Relaxed structures: P63/mcm Sc5Si3(10-10) on Pnnm NiSb2(110)

2 cells of Sc5Si3(10-10) on 3 of NiSb2(110), with [1-210] along [1-10]; the film is strained by +3.4% and −0.9% in the plane and −0.5% along its normal. The learned potential PET-MAD placed the film on the substrate, for up to three pairs of terminations. DFT then relaxed up to 6 Å on each side of the interface, with the rest of the substrate held and the rest of the film rigid, and the same atoms of each slab alone.

The interface (18 Ni, 36 Sb, 40 Sc and 24 Si atoms), relaxed in r2SCAN+rVV10:
118
Lattice="0 8.1468 0 -11.5439 0 0 0 0 38.4" pbc="T T F"
Sb -7.698 5.567 7.314
Sb -3.85 5.567 7.314
Sb -0.002 5.567 7.314
Sb -7.696 2.661 7.931
Sb -3.848 2.661 7.931
Sb 0 2.661 7.931
Sb -9.623 8.121 8.833
Sb -5.775 8.121 8.833
Sb -1.927 8.121 8.833
Ni -9.62 2.464 9.633
Ni -5.772 2.464 9.633
Ni -1.924 2.464 9.633
Ni -7.699 6.562 9.607
Ni -3.851 6.562 9.607
Ni -0.003 6.562 9.607
Sb -9.621 4.962 10.025
Sb -5.774 4.962 10.025
Sb -1.925 4.962 10.025
Sb -11.542 2.209 11.224
Sb -7.694 2.209 11.224
Sb -3.846 2.209 11.224
Sb -7.696 7.582 11.862
Sb -3.848 7.582 11.862
Sb 0 7.582 11.862
Sb -9.62 4.888 12.986
Sb -5.772 4.888 12.986
Sb -1.924 4.888 12.986
Ni -3.848 3.251 13.467
Ni -5.819 7.368 13.523
Ni -1.877 7.368 13.523
Ni -7.686 3.305 13.601
Ni -0.01 3.305 13.601
Ni -9.62 7.333 13.623
Sb -9.62 1.687 14.073
Sb -5.799 1.691 14.096
Sb -1.896 1.691 14.096
Sb -3.848 7.171 15.031
Sb -7.661 7.13 15.313
Sb -0.035 7.13 15.313
Sb -3.847 4.448 15.568
Sb -7.561 4.324 16.004
Sb -0.134 4.324 16.003
Sb -9.619 1.581 16.928
Sb -5.665 1.7 17.096
Sb -2.029 1.7 17.096
Ni -3.847 8.144 17.241
Ni -9.619 3.994 17.526
Ni -5.244 4.153 17.559
Ni -2.448 4.154 17.558
Ni -7.611 0.072 17.676
Ni -0.084 0.073 17.676
Sb -9.624 6.322 18.309
Sb -5.617 6.615 18.312
Sb -2.077 6.614 18.312
Sc -7.076 4.158 19.227
Sc -0.617 4.159 19.228
Si -3.845 3.369 19.304
Sc -3.846 0.523 19.572
Sc -9.618 0.589 19.585
Si -6.877 1.369 19.566
Si -0.816 1.369 19.567
Si -9.618 3.28 19.697
Sc -3.846 5.555 20.884
Sc -6.744 7.39 21.047
Sc -0.946 7.389 21.045
Sc -9.618 5.45 21.195
Sc -5.282 2.432 21.576
Sc -2.409 2.428 21.578
Sc -11.072 2.367 21.745
Sc -8.164 2.364 21.745
Si -6.744 4.864 21.976
Si -0.951 4.864 21.976
Si -9.62 8.01 22.141
Si -3.848 8.021 22.128
Si -6.674 0.746 23.507
Si -1.014 0.746 23.507
Si -3.844 3.979 23.474
Si -9.616 3.97 23.566
Sc -11.071 6.438 23.945
Sc -8.165 6.441 23.946
Sc -5.285 6.404 23.915
Sc -2.406 6.408 23.916
Sc -9.618 1.381 24.535
Sc -3.846 1.381 24.535
Sc -6.732 3.342 24.534
Sc -0.96 3.342 24.534
Sc -6.732 0.366 26.182
Sc -0.96 0.366 26.182
Sc -9.618 4.358 26.182
Sc -3.846 4.358 26.182
Si -6.731 5.547 26.182
Si -0.959 5.547 26.182
Si -9.618 7.324 26.182
Si -3.846 7.324 26.182
Sc -9.618 1.357 27.833
Sc -3.847 1.357 27.833
Sc -6.733 3.368 27.831
Sc -0.961 3.368 27.831
Sc -8.176 6.437 28.448
Sc -2.404 6.437 28.448
Sc -11.06 6.437 28.451
Sc -5.288 6.437 28.451
Si -6.732 0.778 28.814
Si -0.96 0.778 28.814
Si -9.617 3.949 28.812
Si -3.845 3.949 28.812
Si -6.731 4.859 30.474
Si -0.959 4.859 30.474
Si -9.614 8.01 30.482
Si -3.842 8.01 30.482
Sc -11.06 2.365 30.603
Sc -8.175 2.36 30.601
Sc -5.288 2.365 30.603
Sc -2.403 2.36 30.601
Sc -9.617 5.356 31.12
Sc -3.845 5.356 31.12
Sc -6.732 7.517 31.119
Sc -0.961 7.517 31.119

The strained slab of P63/mcm Sc5Si3(10-10) alone (40 Sc and 24 Si atoms), relaxed in r2SCAN+rVV10:
64
Lattice="0 8.1468 0 -11.5439 0 0 0 0 25.6" pbc="T T F"
Sc -9.62 0.748 6.885
Sc -3.848 0.752 6.884
Sc -6.732 3.936 6.884
Sc -0.962 3.936 6.884
Si -6.733 1.292 7.038
Si -0.962 1.292 7.038
Si -9.619 3.392 7.038
Si -3.847 3.395 7.038
Sc -9.619 5.388 8.7
Sc -3.847 5.388 8.701
Sc -6.733 7.444 8.701
Sc -0.961 7.444 8.701
Sc -11.062 2.343 9.25
Sc -8.176 2.342 9.25
Sc -5.29 2.344 9.251
Sc -2.404 2.342 9.251
Si -6.734 4.852 9.481
Si -0.962 4.852 9.481
Si -9.62 7.98 9.481
Si -3.848 7.981 9.48
Si -6.733 0.753 11.09
Si -0.961 0.753 11.09
Si -9.618 3.932 11.09
Si -3.846 3.932 11.09
Sc -11.062 6.416 11.47
Sc -8.176 6.417 11.471
Sc -5.29 6.416 11.47
Sc -2.404 6.417 11.47
Sc -9.619 1.362 12.082
Sc -3.847 1.362 12.082
Sc -6.733 3.323 12.082
Sc -0.961 3.323 12.082
Sc -6.733 0.347 13.73
Sc -0.961 0.347 13.73
Sc -9.62 4.339 13.73
Sc -3.848 4.339 13.73
Si -6.732 5.528 13.73
Si -0.96 5.528 13.73
Si -9.619 7.305 13.73
Si -3.847 7.305 13.73
Sc -9.62 1.338 15.381
Sc -3.848 1.338 15.381
Sc -6.734 3.349 15.379
Sc -0.962 3.349 15.379
Sc -11.061 6.418 15.999
Sc -8.177 6.418 15.996
Sc -5.289 6.418 15.999
Sc -2.405 6.418 15.996
Si -6.733 0.759 16.362
Si -0.961 0.759 16.362
Si -9.618 3.93 16.36
Si -3.846 3.93 16.36
Si -6.732 4.84 18.023
Si -0.96 4.84 18.023
Si -9.615 7.991 18.03
Si -3.843 7.991 18.03
Sc -8.176 2.341 18.149
Sc -2.404 2.341 18.149
Sc -11.062 2.346 18.151
Sc -5.29 2.346 18.151
Sc -9.618 5.337 18.669
Sc -3.846 5.337 18.669
Sc -6.734 7.498 18.667
Sc -0.962 7.498 18.667

The interface (18 Ni, 36 Sb, 40 Sc and 24 Si atoms), relaxed in r2SCAN+rVV10:
118
Lattice="0 8.1468 0 -11.5439 0 0 0 0 38.4" pbc="T T F"
Sb -7.698 5.567 7.16
Sb -3.85 5.567 7.16
Sb -0.002 5.567 7.16
Sb -7.696 2.661 7.776
Sb -3.848 2.661 7.776
Sb 0 2.661 7.776
Sb -9.623 8.121 8.679
Sb -5.775 8.121 8.679
Sb -1.927 8.121 8.679
Ni -9.62 2.464 9.479
Ni -5.772 2.464 9.479
Ni -1.924 2.464 9.479
Ni -7.699 6.562 9.452
Ni -3.851 6.562 9.452
Ni -0.003 6.562 9.452
Sb -9.621 4.962 9.87
Sb -5.774 4.962 9.87
Sb -1.925 4.962 9.87
Sb -11.542 2.209 11.07
Sb -7.694 2.209 11.07
Sb -3.846 2.209 11.07
Sb -7.696 7.582 11.707
Sb -3.848 7.582 11.707
Sb 0 7.582 11.707
Sb -9.62 4.888 12.831
Sb -5.772 4.888 12.831
Sb -1.924 4.888 12.831
Ni 0 3.281 13.337
Ni -7.709 3.28 13.36
Ni -3.834 3.28 13.36
Ni -9.636 7.38 13.38
Ni -5.772 7.4 13.371
Ni -1.907 7.38 13.38
Sb -9.642 1.7 13.988
Sb -1.902 1.699 13.988
Sb -5.772 1.743 14.107
Sb -7.687 7.294 15.043
Sb -3.856 7.293 15.043
Sb 0 7.163 15.056
Sb -7.689 4.395 15.605
Sb -3.856 4.394 15.605
Sb -0.001 4.357 15.592
Sb -9.8 1.64 16.99
Sb -1.744 1.637 16.989
Ni -9.622 4.123 17.118
Ni -1.923 4.12 17.119
Ni -5.772 4.325 17.15
Ni -7.779 0.232 17.455
Ni -3.765 0.231 17.454
Ni 0.001 7.965 17.504
Sb -5.771 1.923 17.744
Sb -5.772 6.825 17.665
Sb -9.395 6.427 17.93
Sb -2.15 6.424 17.928
Sc -8.529 3.079 19.284
Sc -3.006 3.075 19.289
Sc 0 4.968 19.291
Sc -5.769 4.831 19.628
Sc -10.1 0.139 19.976
Sc -1.442 0.121 19.98
Sc -7.216 7.978 20.024
Sc -4.328 7.989 20.022
Si -0.01 2.487 20.408
Si -8.68 5.611 20.494
Si -2.876 5.611 20.493
Si -5.778 2.319 20.557
Si -8.602 1.569 21.801
Si -2.928 1.568 21.802
Si -11.536 6.513 21.77
Si -5.766 6.472 21.892
Sc -10.102 3.989 22.227
Sc -1.44 4.003 22.232
Sc -7.225 4.031 22.273
Sc -4.318 4.019 22.274
Sc -0.001 0.94 22.834
Sc -5.772 0.873 22.908
Sc -8.68 7.129 22.853
Sc -2.865 7.128 22.853
Sc -8.658 1.947 24.504
Sc -2.886 1.947 24.504
Si -11.542 3.136 24.504
Si -5.77 3.136 24.504
Si -8.658 4.913 24.504
Si -2.886 4.913 24.504
Sc -5.771 6.102 24.504
Sc 0.001 6.102 24.504
Sc -5.772 0.932 26.153
Sc 0 0.932 26.153
Sc -8.657 7.117 26.152
Sc -2.885 7.117 26.152
Sc -10.099 4.023 26.761
Sc -7.213 4.027 26.761
Sc -4.327 4.023 26.761
Sc -1.442 4.027 26.761
Si -8.655 1.555 27.137
Si -2.883 1.555 27.137
Si -11.539 6.494 27.14
Si -5.768 6.494 27.14
Si -11.542 2.453 28.684
Si -5.77 2.453 28.684
Si -8.655 5.598 28.691
Si -2.884 5.598 28.691
Sc -10.1 8.101 28.979
Sc -7.214 8.097 28.978
Sc -4.328 8.101 28.979
Sc -1.442 8.097 28.978
Sc -8.655 3.03 29.565
Sc -2.883 3.03 29.565
Sc -11.542 5.023 29.564
Sc -5.77 5.023 29.564
Si -8.655 1.007 31.164
Si -2.884 1.007 31.164
Si -5.778 7.045 31.167
Si -0.006 7.045 31.167
Sc -11.54 1.577 31.293
Sc -5.768 1.577 31.293
Sc -8.663 6.478 31.297
Sc -2.891 6.478 31.297

The strained slab of P63/mcm Sc5Si3(10-10) alone (40 Sc and 24 Si atoms), relaxed in r2SCAN+rVV10:
64
Lattice="0 8.1468 0 -11.5439 0 0 0 0 25.6" pbc="T T F"
Sc -8.659 2.913 6.916
Sc -2.888 2.913 6.916
Sc -5.774 5.054 6.915
Sc -0.002 5.055 6.916
Sc -10.102 8.058 7.426
Sc -7.216 8.057 7.425
Sc -4.33 8.056 7.424
Sc -1.444 8.059 7.427
Si -5.772 2.42 7.56
Si 0 2.42 7.56
Si -8.658 5.549 7.559
Si -2.885 5.549 7.559
Si -8.659 1.494 9.245
Si -2.889 1.494 9.245
Si -5.774 6.474 9.245
Si -0.002 6.474 9.245
Sc -10.102 3.985 9.585
Sc -7.216 3.984 9.585
Sc -4.33 3.986 9.585
Sc -1.444 3.982 9.585
Sc -5.773 0.897 10.212
Sc -0.001 0.896 10.213
Sc -8.659 7.072 10.213
Sc -2.888 7.072 10.213
Sc -8.66 1.906 11.873
Sc -2.888 1.906 11.873
Si -5.772 3.096 11.873
Si 0 3.096 11.873
Si -8.659 4.872 11.873
Si -2.888 4.872 11.873
Sc -5.773 6.062 11.873
Sc -0.001 6.062 11.873
Sc -5.774 0.891 13.521
Sc -0.002 0.891 13.521
Sc -8.659 7.077 13.52
Sc -2.887 7.077 13.52
Sc -10.101 3.983 14.13
Sc -7.215 3.986 14.13
Sc -4.329 3.983 14.13
Sc -1.443 3.986 14.13
Si -8.656 1.514 14.505
Si -2.885 1.514 14.505
Si -11.541 6.454 14.508
Si -5.769 6.454 14.508
Si -5.772 2.412 16.053
Si 0 2.412 16.053
Si -8.657 5.558 16.059
Si -2.885 5.558 16.059
Sc -10.102 8.06 16.348
Sc -7.216 8.056 16.346
Sc -4.33 8.06 16.348
Sc -1.444 8.056 16.346
Sc -8.657 2.989 16.933
Sc -2.885 2.989 16.933
Sc -5.772 4.982 16.932
Sc 0 4.982 16.932
Si -8.657 0.967 18.533
Si -2.885 0.967 18.533
Si -5.78 7.004 18.536
Si -0.008 7.004 18.536
Sc -11.542 1.536 18.662
Sc -5.77 1.536 18.662
Sc -8.665 6.438 18.666
Sc -2.893 6.438 18.666

The interface (18 Ni, 36 Sb, 40 Sc and 24 Si atoms), relaxed in r2SCAN+rVV10:
118
Lattice="0 8.1468 0 -11.5439 0 0 0 0 38.4" pbc="T T F"
Sb -7.698 5.567 7.14
Sb -3.85 5.567 7.14
Sb -0.002 5.567 7.14
Sb -7.696 2.661 7.756
Sb -3.848 2.661 7.756
Sb 0 2.661 7.756
Sb -9.623 8.121 8.659
Sb -5.775 8.121 8.659
Sb -1.927 8.121 8.659
Ni -7.699 6.562 9.433
Ni -3.851 6.562 9.433
Ni -0.003 6.562 9.433
Ni -9.62 2.464 9.459
Ni -5.772 2.464 9.459
Ni -1.924 2.464 9.459
Sb -9.621 4.962 9.851
Sb -5.774 4.962 9.851
Sb -1.925 4.962 9.851
Sb -11.542 2.209 11.05
Sb -7.694 2.209 11.05
Sb -3.846 2.209 11.05
Sb -7.696 7.582 11.688
Sb -3.848 7.582 11.688
Sb 0 7.582 11.688
Sb -9.62 4.888 12.812
Sb -5.772 4.888 12.812
Sb -1.924 4.888 12.812
Ni -7.703 3.284 13.384
Ni -3.839 3.284 13.385
Ni 0 3.291 13.38
Ni -5.771 7.34 13.381
Ni -9.624 7.368 13.355
Ni -1.919 7.368 13.357
Sb -9.618 1.695 13.899
Sb -5.771 1.681 13.904
Sb -1.925 1.695 13.901
Sb -11.543 7.148 14.994
Sb -7.725 7.085 14.997
Sb -3.818 7.082 14.999
Sb -11.543 4.317 15.705
Sb -7.766 4.28 15.724
Sb -3.774 4.277 15.728
Sb -5.771 1.613 16.825
Sb -9.607 1.696 16.857
Sb -1.932 1.694 16.863
Ni -5.773 4.041 17.247
Ni -7.697 0.053 17.303
Ni -3.844 0.051 17.305
Ni -11.54 0.162 17.378
Sb -5.771 6.521 17.44
Ni -9.704 4.104 17.531
Ni -1.832 4.102 17.536
Sb -1.819 6.606 17.65
Sb -9.718 6.608 17.651
Si -11.536 4.514 19.18
Sc -7.261 2.429 19.302
Sc -4.255 2.438 19.279
Si -5.763 4.764 19.398
Si -8.434 8.04 19.459
Si -3.091 8.045 19.457
Sc -10.094 2.21 19.741
Sc -1.43 2.211 19.747
Sc -8.668 5.327 20.131
Sc -2.855 5.33 20.136
Sc -11.536 7.335 20.1
Sc -5.76 7.448 20.182
Si -5.756 1.47 21.801
Sc -8.618 0.276 21.931
Sc -2.904 0.276 21.931
Si -11.531 1.352 21.902
Si -8.578 3.195 21.852
Si -2.951 3.193 21.852
Sc -5.76 4.316 21.899
Sc -11.532 4.361 21.856
Sc -8.655 5.377 23.526
Sc -2.866 5.376 23.526
Sc -11.534 7.322 23.524
Sc -5.76 7.388 23.535
Sc -10.084 2.287 24.103
Sc -7.198 2.307 24.141
Sc -4.324 2.306 24.144
Sc -1.438 2.288 24.1
Si -11.532 4.762 24.548
Si -5.76 4.762 24.548
Si -8.645 7.967 24.549
Si -2.873 7.967 24.549
Si -11.533 0.689 25.987
Si -5.761 0.689 25.987
Si -8.647 3.894 25.986
Si -2.875 3.894 25.986
Sc -10.09 6.366 26.397
Sc -7.204 6.363 26.401
Sc -4.319 6.366 26.397
Sc -1.432 6.363 26.401
Sc -8.649 1.322 26.992
Sc -2.877 1.322 26.992
Sc -11.531 3.263 26.992
Sc -5.759 3.263 26.992
Sc -11.533 0.291 28.646
Sc -5.761 0.291 28.646
Sc -8.647 4.294 28.645
Sc -2.875 4.294 28.645
Si -11.534 5.415 28.639
Si -5.762 5.415 28.639
Si -8.649 7.312 28.638
Si -2.877 7.312 28.638
Sc -8.653 1.335 30.428
Sc -2.881 1.335 30.428
Sc -11.542 3.24 30.432
Sc -5.77 3.24 30.432
Sc -10.09 6.365 30.828
Sc -7.207 6.367 30.823
Sc -4.318 6.365 30.828
Sc -1.435 6.367 30.823
Si -11.53 0.556 31.287
Si -5.758 0.556 31.287
Si -8.64 4.026 31.285
Si -2.868 4.026 31.285

The strained slab of P63/mcm Sc5Si3(10-10) alone (40 Sc and 24 Si atoms), relaxed in r2SCAN+rVV10:
64
Lattice="0 8.1468 0 -11.5439 0 0 0 0 25.6" pbc="T T F"
Si -11.529 4.569 6.777
Si -5.757 4.569 6.777
Si -8.642 8.09 6.777
Si -2.87 8.09 6.777
Sc -10.086 2.256 7.272
Sc -7.2 2.256 7.274
Sc -4.314 2.256 7.272
Sc -1.429 2.256 7.274
Sc -8.644 5.385 7.63
Sc -2.872 5.385 7.63
Sc -11.53 7.274 7.63
Sc -5.758 7.274 7.63
Sc -8.643 0.147 9.413
Sc -2.871 0.147 9.413
Si -11.529 1.31 9.42
Si -5.757 1.31 9.42
Si -8.644 3.203 9.42
Si -2.872 3.203 9.42
Sc -11.53 4.365 9.413
Sc -5.758 4.365 9.413
Sc -8.643 5.36 11.054
Sc -2.871 5.36 11.054
Sc -11.529 7.299 11.055
Sc -5.757 7.299 11.055
Sc -10.086 2.256 11.639
Sc -7.2 2.256 11.638
Sc -4.314 2.256 11.639
Sc -1.428 2.256 11.638
Si -11.529 4.727 12.081
Si -5.757 4.727 12.081
Si -8.642 7.932 12.082
Si -2.87 7.932 12.082
Si -11.529 0.653 13.52
Si -5.757 0.653 13.52
Si -8.644 3.859 13.519
Si -2.872 3.859 13.519
Sc -10.087 6.331 13.93
Sc -7.2 6.328 13.934
Sc -4.315 6.331 13.93
Sc -1.428 6.328 13.934
Sc -8.645 1.286 14.525
Sc -2.873 1.286 14.525
Sc -11.527 3.227 14.524
Sc -5.756 3.227 14.524
Sc -11.53 0.255 16.179
Sc -5.758 0.255 16.179
Sc -8.643 4.259 16.178
Sc -2.871 4.259 16.178
Si -11.531 5.379 16.172
Si -5.759 5.379 16.172
Si -8.646 7.277 16.171
Si -2.874 7.277 16.171
Sc -8.649 1.3 17.961
Sc -2.877 1.3 17.961
Sc -11.539 3.205 17.965
Sc -5.767 3.205 17.965
Sc -10.086 6.33 18.36
Sc -7.203 6.332 18.356
Sc -4.314 6.33 18.36
Sc -1.431 6.332 18.356
Si -11.526 0.521 18.819
Si -5.754 0.521 18.819
Si -8.636 3.991 18.817
Si -2.864 3.991 18.817
